Relaxed surfaces of AsW4 (P4/nmm)

Miller indices refer to the conventional cell with roughly a = 3.2 Å, c = 15.3 Å. A slab's termination, or an adsorbate's site, needn't be the most stable one. Unless it was free, the lattice is the bulk crystal's, which may come from another functional.

A (001) slab (2 As and 8 W atoms), relaxed in r2SCAN:
10
Lattice="3.1946 0 0 0 3.1946 0 0 0 28.3802" pbc="T T F"
As 2.396 2.396 7.364
W 0.799 0.799 8.729
W 2.396 2.396 10.261
W 0.799 0.799 11.836
W 2.396 2.396 13.397
W 0.799 0.799 14.983
W 2.396 2.396 16.545
W 0.799 0.799 18.119
W 2.396 2.396 19.651
As 0.799 0.799 21.017
